Relaxed structures from a DFT study of interstitial F in amorphous In-Ga-Zn oxide (In:Ga:Zn = 2:2:1)

They can include metastable forms and reference structures, such as a clean host or a free molecule. Learned potentials proposed many of the starting structures, and made any amorphous part.

A periodic cell (FGa28In28O98Zn14, charge -1), relaxed in r2SCAN:
169
Lattice="13.0333 0 0 0 13.0333 0 0 0 13.0333" pbc="T T T"
O 0.546 0.405 0.074
Zn 0.589 2.369 0.068
O 11.366 2.558 0.156
O 1.708 6.405 0.169
O 8.127 11.279 0.328
O 10.475 5.594 0.406
O 5.424 9.6 0.44
In 11.731 12.387 0.4
In 6.796 2.624 0.471
Ga 4.577 0.035 0.574
O 2.023 3.597 0.779
Zn 3.378 10.183 0.778
O 6.386 0.658 1.024
Zn 12.855 9.464 1.196
O 4.957 3.495 1.336
Ga 6.732 10.602 1.296
In 8.545 5.806 1.356
O 3.242 1.045 1.504
Ga 2.815 6.632 1.594
O 11.833 7.78 1.623
O 3.361 8.373 1.731
O 12.973 11.31 1.768
Ga 3.309 2.876 1.874
O 7.522 3.948 1.937
In 5.486 7.974 1.853
In 1.371 0.145 2.049
O 10.695 0.39 1.95
Ga 11.387 2.136 1.987
O 5.36 11.685 2.025
O 0.178 2.038 2.274
O 6.68 6.38 2.33
O 7.359 9.18 2.309
O 2.641 11.293 2.373
Ga 5.721 4.779 2.546
O 4.085 5.759 2.548
O 12.601 5.077 2.781
O 10.289 3.266 2.886
Ga 13.028 6.965 2.929
O 0.831 9.004 2.946
In 6.588 0.089 3.126
O 9.62 6.235 3.064
O 1.767 6.578 3.132
O 8.213 11.644 3.196
Ga 9.574 12.902 3.335
F 5.244 1.68 3.354
Zn 8.409 3.039 3.426
Ga 10.896 4.934 3.366
Zn 10.507 7.885 3.4
Ga 1.081 10.763 3.385
O 8.301 1.174 3.522
O 2.713 3.256 3.605
O 4.822 9.105 3.705
Zn 0.504 3.484 3.804
Zn 2.666 8.424 3.771
Ga 8.232 9.89 3.784
In 4.161 11.104 3.838
O 10.051 9.627 3.878
O 0.827 12.511 4.014
O 5.357 4.35 4.369
In 2.966 5.301 4.441
O 12.102 7.433 4.466
Zn 4.228 2.664 4.715
O 5.615 12.216 4.757
O 10.651 12.577 4.804
O 2.352 10.296 4.879
Zn 12.518 0.369 4.977
O 12.529 2.294 5.015
O 8.046 3.806 5.163
O 10.915 4.906 5.228
O 3.47 7.218 5.243
In 5.689 8.054 5.199
Zn 11.05 10.599 5.181
O 0.878 4.883 5.338
O 7.433 9.333 5.341
Ga 6.528 4.652 5.777
O 6.673 6.469 5.99
Ga 9.526 4.202 6.126
In 12.394 6.205 6.061
O 4.96 1.922 6.255
O 12.694 10.201 6.253
O 3.209 4.352 6.357
Ga 1.5 10.533 6.548
In 5.872 0.112 6.608
O 7.88 0.694 6.777
Ga 12.072 2.451 6.769
O 9.878 10.906 6.896
In 9.866 13.021 6.873
O 11.913 0.571 7.027
Ga 1.505 4.561 7.13
O 10.313 2.905 7.231
O 10.139 8.289 7.23
O 5.164 8.388 7.188
In 8.31 9.432 7.239
O 4.23 11.991 7.21
In 2.984 7.519 7.257
O 8.853 5.215 7.492
O 1.13 6.456 7.527
O 1.411 12.094 7.517
O 5.987 4.465 7.589
In 4.105 3.079 7.738
O 2.581 9.5 7.664
O 0.173 3.393 7.844
In 11.456 9.79 7.925
O 11.524 5.997 7.957
In 6.18 6.668 8.101
Ga 9.704 6.743 8.144
In 4.691 10.175 8.069
O 2.619 1.661 8.171
Ga 2.918 12.919 8.153
O 6.863 10.568 8.273
Zn 12.886 12.742 8.535
Ga 7.808 1.182 8.612
O 7.976 7.708 8.615
O 6.069 0.628 8.815
O 4.123 6.643 8.813
O 9.45 0.476 8.931
O 2.322 4.291 8.908
In 9.738 3.954 9.043
O 7.921 2.916 9.263
O 11.746 11.348 9.332
Ga 6.465 3.983 9.425
In 12.812 6.697 9.448
O 12.348 8.688 9.428
In 1.223 2.596 9.614
O 4.895 3.114 9.616
Ga 3.029 5.676 9.866
O 9.764 5.942 9.893
O 3.534 12.526 9.909
O 0.367 0.786 10.005
O 6.534 5.741 10.099
O 4.819 9.946 10.114
Ga 7.191 10.511 10.1
Zn 10.173 12.222 10.122
O 9.062 10.625 10.274
Ga 5.264 0.036 10.375
O 1.686 6.864 10.376
O 10.562 3.119 10.717
In 8.413 7.173 10.847
In 12.581 10.113 10.931
Zn 3.161 10.643 10.893
O 1.311 11.107 10.904
O 6.621 12.009 11.049
O 7.21 8.918 11.18
In 1.819 0.009 11.416
O 2.351 2.029 11.394
In 4.195 2.894 11.539
O 3.393 4.868 11.48
O 12.2 6.318 11.465
O 0.419 3.824 11.588
In 5.152 8.595 11.661
O 10.565 0.06 11.818
O 5.043 1.031 11.938
Ga 10.112 1.805 11.947
O 6.115 3.762 11.892
In 11.462 4.453 12.03
Ga 6.079 5.575 11.993
Ga 1.659 7.82 11.964
O 3.051 8.99 12.052
O 9.863 8.078 12.185
In 9.298 10.022 12.252
O 8.359 1.694 12.435
Ga 1.797 4.737 12.411
O 0.113 8.664 12.434
O 7.757 6.087 12.517
Zn 7.608 12.947 12.502
O 11.298 10.55 12.576
O 5.023 6.84 12.742
O 3.464 11.867 12.689
Ga 11.356 7.221 12.89

A periodic cell (FGa28In28O98Zn14, charge -1), relaxed in HSE06:
169
Lattice="13.0333 0 0 0 13.0333 0 0 0 13.0333" pbc="T T T"
O 0.545 0.425 0.059
Zn 0.576 2.39 0.108
O 11.327 2.578 0.177
O 1.745 6.399 0.159
O 8.125 11.264 0.33
O 10.468 5.603 0.388
In 11.743 12.399 0.392
In 6.781 2.623 0.483
O 5.443 9.582 0.451
Ga 4.558 0.056 0.559
O 2.046 3.596 0.782
Zn 3.401 10.186 0.791
O 6.349 0.658 1.026
Zn 12.897 9.456 1.206
In 8.54 5.786 1.337
Ga 6.743 10.59 1.309
O 4.972 3.467 1.398
O 3.215 1.048 1.482
Ga 2.828 6.63 1.599
O 11.857 7.768 1.614
O 3.387 8.359 1.746
O 13.005 11.325 1.728
Ga 3.31 2.868 1.889
O 7.537 3.943 1.927
In 5.496 7.982 1.869
In 1.366 0.136 2.027
O 10.699 0.378 1.956
Ga 11.372 2.13 1.993
O 5.38 11.665 2.04
O 0.163 2.029 2.261
O 6.667 6.369 2.283
O 7.357 9.175 2.332
O 2.668 11.304 2.385
Ga 5.716 4.781 2.549
O 4.071 5.742 2.57
O 12.582 5.051 2.783
O 10.292 3.248 2.921
Ga 13.014 6.916 2.916
O 9.624 6.229 3.033
O 0.843 9.033 2.957
In 6.573 0.073 3.127
O 1.754 6.58 3.114
O 8.209 11.637 3.203
Ga 9.56 12.9 3.33
F 5.141 1.581 3.375
Zn 8.404 3.034 3.433
Ga 10.881 4.925 3.379
Zn 10.518 7.878 3.392
Ga 1.111 10.782 3.386
O 8.276 1.164 3.486
O 2.703 3.267 3.61
O 4.828 9.101 3.722
Zn 0.508 3.468 3.807
Zn 2.654 8.423 3.773
Ga 8.23 9.889 3.799
In 4.178 11.098 3.842
O 10.041 9.608 3.895
O 0.811 12.522 3.986
O 5.397 4.327 4.362
In 2.938 5.308 4.439
O 12.112 7.409 4.454
Zn 4.238 2.683 4.721
O 5.624 12.198 4.77
O 10.632 12.577 4.803
O 2.362 10.321 4.884
Zn 12.5 0.374 4.961
O 12.529 2.295 5.025
O 8.07 3.817 5.173
O 10.91 4.928 5.235
O 3.449 7.214 5.246
In 5.689 8.079 5.22
Zn 11.037 10.596 5.191
O 0.877 4.895 5.339
O 7.436 9.338 5.36
Ga 6.55 4.67 5.763
O 6.659 6.484 5.982
Ga 9.542 4.21 6.144
In 12.402 6.205 6.061
O 4.967 1.917 6.262
O 3.203 4.328 6.333
O 12.693 10.201 6.269
Ga 1.503 10.532 6.548
In 5.869 0.115 6.606
O 7.881 0.675 6.774
Ga 12.074 2.446 6.778
O 9.877 10.903 6.904
In 9.86 13 6.877
O 11.893 0.572 7.021
Ga 1.511 4.564 7.123
O 5.155 8.394 7.193
O 4.254 11.982 7.236
O 10.338 2.942 7.261
In 2.977 7.524 7.252
O 10.129 8.316 7.272
In 8.307 9.434 7.25
O 8.864 5.221 7.502
O 1.141 6.452 7.524
O 1.423 12.092 7.513
O 5.988 4.483 7.559
In 4.102 3.076 7.72
O 2.586 9.495 7.651
O 0.193 3.384 7.832
In 11.462 9.798 7.934
O 11.538 6.044 7.953
In 6.172 6.677 8.095
Ga 9.699 6.753 8.148
In 4.694 10.168 8.089
O 2.638 1.652 8.156
Ga 2.929 12.909 8.154
O 6.866 10.541 8.297
Zn 12.888 12.737 8.519
Ga 7.811 1.175 8.602
O 7.96 7.702 8.604
O 6.085 0.608 8.82
O 4.112 6.63 8.785
O 9.444 0.461 8.919
O 2.331 4.286 8.893
In 9.728 3.968 9.062
O 7.924 2.916 9.232
O 11.751 11.348 9.334
Ga 6.475 3.991 9.358
O 12.369 8.712 9.43
In 12.809 6.726 9.452
In 1.25 2.584 9.578
O 4.92 3.113 9.579
Ga 3.017 5.68 9.85
O 9.753 5.961 9.886
O 3.53 12.533 9.911
O 0.376 0.799 9.975
O 6.534 5.718 10.077
O 4.784 9.929 10.118
Ga 7.206 10.508 10.115
Zn 10.19 12.239 10.135
O 9.063 10.646 10.307
Ga 5.263 0.024 10.37
O 1.682 6.865 10.376
O 10.519 3.15 10.749
In 8.418 7.185 10.855
In 12.6 10.122 10.933
Zn 3.157 10.66 10.927
O 1.307 11.134 10.922
O 6.604 11.993 11.057
O 7.198 8.905 11.161
In 1.801 0.036 11.399
O 2.362 2.041 11.35
O 3.382 4.851 11.448
In 4.203 2.889 11.482
O 12.182 6.324 11.451
O 0.409 3.826 11.636
In 5.149 8.605 11.668
O 10.574 0.091 11.829
O 5.033 1.034 11.921
O 6.077 3.761 11.934
Ga 10.086 1.822 11.973
In 11.467 4.457 12.04
Ga 6.087 5.571 11.966
Ga 1.67 7.817 11.967
O 3.05 8.994 12.074
O 9.857 8.097 12.198
In 9.326 10.042 12.262
Ga 1.816 4.724 12.413
O 0.127 8.67 12.429
O 8.336 1.685 12.454
O 7.764 6.076 12.497
Zn 7.578 12.938 12.515
O 11.311 10.579 12.551
O 5.029 6.837 12.696
O 3.471 11.87 12.696
Ga 11.348 7.223 12.883
